Relaxed point defects in ThCuAl (P63/mmc)

Each is one defect in a periodic cell, named by the atoms that it adds and removes. Nearby atoms may have rearranged, and its site needn't be the most stable one. Unless it was free, the lattice is the bulk crystal's, which may come from another functional.

One interstitial N atom (Al6Cu6NTh6), relaxed in r2SCAN with the lattice free:
19
Lattice="-6.5887 -3.804 0 6.5887 -3.804 0 0 0 7.8494" pbc="T T T"
Al -4.339 -2.569 1.727
Al 4.337 -2.569 1.727
Al -0.001 -2.474 1.727
Cu -0.001 -5.074 1.869
Cu -2.197 -1.27 2.27
Cu 2.195 -1.27 2.27
Th -0.001 -7.424 3.854
Th -2.036 -3.898 3.854
Th 2.034 -3.898 3.854
N -0.001 -5.074 4.01
Al -2.197 -1.27 5.675
Al 2.195 -1.27 5.675
Al -0.001 -5.074 5.948
Cu -4.358 -2.558 6.199
Cu 4.356 -2.558 6.199
Cu -0.001 -2.496 6.199
Th -2.197 -3.806 7.796
Th 2.195 -3.806 7.796
Th -0.001 -0.002 7.796
